Relaxed surfaces of Sr3Co2Ni4P6 (Immm)

Miller indices refer to the conventional cell with roughly a = 3.9 Å, b = 10.7 Å, c = 11.8 Å. A slab's termination, or an adsorbate's site, needn't be the most stable one. Unless it was free, the lattice is the bulk crystal's, which may come from another functional.

A (011) slab (8 Co, 16 Ni, 24 P and 12 Sr atoms), relaxed in r2SCAN:
60
Lattice="3.8363 0 0 0 16.1748 0 0 0 30.2282" pbc="T T F"
Ni 1.918 7.24 8.05
Ni 0 15.327 8.05
P 1.918 5.074 8.245
P 0 13.162 8.245
P 1.918 0.014 8.383
P 0 8.101 8.383
Sr 0 2.607 8.473
Sr 1.918 10.694 8.473
Co 0 5.917 9.004
Co 1.918 14.004 9.004
Ni 1.918 4.547 10.397
Ni 0 12.634 10.397
P 1.918 2.375 10.963
P 0 10.462 10.963
P 0 5.338 11.138
Sr 1.918 7.921 11.073
P 1.918 13.425 11.138
Sr 0 16.008 11.073
Ni 0 3.161 11.773
Ni 1.918 11.249 11.773
Co 1.918 1.813 13.111
Co 0 9.901 13.111
P 0 7.752 13.627
P 1.918 15.84 13.627
Sr 1.918 5.174 13.755
Sr 0 13.261 13.755
P 0 2.609 13.922
P 1.918 10.696 13.922
Ni 0 0.447 14.438
Ni 1.918 8.535 14.438
Ni 0 7.129 15.79
Ni 1.918 15.216 15.79
P 0 4.967 16.306
P 1.918 13.055 16.306
Sr 1.918 2.402 16.473
Sr 0 10.489 16.473
P 1.918 7.911 16.601
P 0 15.999 16.601
Co 1.918 5.763 17.117
Co 0 13.85 17.117
Ni 0 4.415 18.455
Ni 1.918 12.502 18.455
P 0 2.238 19.091
P 1.918 10.325 19.091
Sr 0 7.742 19.155
Sr 1.918 15.83 19.155
P 1.918 5.201 19.265
P 0 13.288 19.265
Ni 1.918 3.029 19.831
Ni 0 11.116 19.831
Co 0 1.659 21.224
Co 1.918 9.746 21.224
Sr 0 4.969 21.755
P 1.918 7.562 21.845
Sr 1.918 13.056 21.755
P 0 15.65 21.845
P 1.918 2.502 21.983
P 0 10.589 21.983
Ni 1.918 0.336 22.178
Ni 0 8.423 22.178

A (010) slab (8 Co, 16 Ni, 24 P and 12 Sr atoms, net moment 0.8 μB), relaxed in r2SCAN:
60
Lattice="7.6726 0 0 3.8363 11.5094 0 0 0 26.7647" pbc="T T F"
Sr 3.836 0 8.042
Sr 7.673 3.812 8.053
Sr 3.836 7.697 8.053
P 1.913 1.883 9.387
P 5.759 1.884 9.386
P 1.918 5.755 9.359
P 5.754 5.755 9.361
P 5.75 9.626 9.386
P 9.596 9.626 9.387
Ni 1.925 3.835 10.547
Ni 5.748 3.835 10.548
Co 3.836 5.732 10.519
Co 7.673 5.777 10.519
Ni 5.761 7.674 10.548
Ni 9.583 7.674 10.547
Co 1.903 0 10.554
Co 5.769 0 10.554
Ni 3.836 1.929 10.553
Ni 7.672 1.918 10.567
Ni 3.837 9.592 10.567
Ni 7.673 9.58 10.553
P 7.673 3.885 11.649
P 3.836 7.624 11.649
P 0 0 11.709
P 3.836 0 11.656
P 3.836 3.856 11.7
P 7.673 7.653 11.7
Sr 1.918 1.932 13.38
Sr 5.754 1.932 13.384
Sr 1.918 5.755 13.385
Sr 5.754 5.755 13.38
Sr 5.755 9.577 13.384
Sr 9.591 9.577 13.38
P 0 0 15.109
P 3.836 0 15.056
P 3.837 3.885 15.115
P 7.672 3.856 15.065
P 7.672 7.624 15.115
P 3.836 7.653 15.065
Co 1.933 0 16.21
Co 5.739 0 16.21
Ni 3.836 1.918 16.198
Ni 7.672 1.929 16.212
Ni 1.911 3.835 16.217
Ni 5.762 3.835 16.217
Co 7.672 5.732 16.246
Co 3.837 5.777 16.246
Ni 5.747 7.674 16.217
Ni 9.598 7.674 16.217
Ni 3.836 9.58 16.212
Ni 7.673 9.592 16.198
P 1.922 1.884 17.379
P 5.75 1.883 17.378
P 1.918 5.755 17.404
P 5.754 5.755 17.406
P 5.759 9.626 17.378
P 9.587 9.626 17.379
Sr 0 0 18.723
Sr 3.836 3.812 18.711
Sr 7.673 7.697 18.711
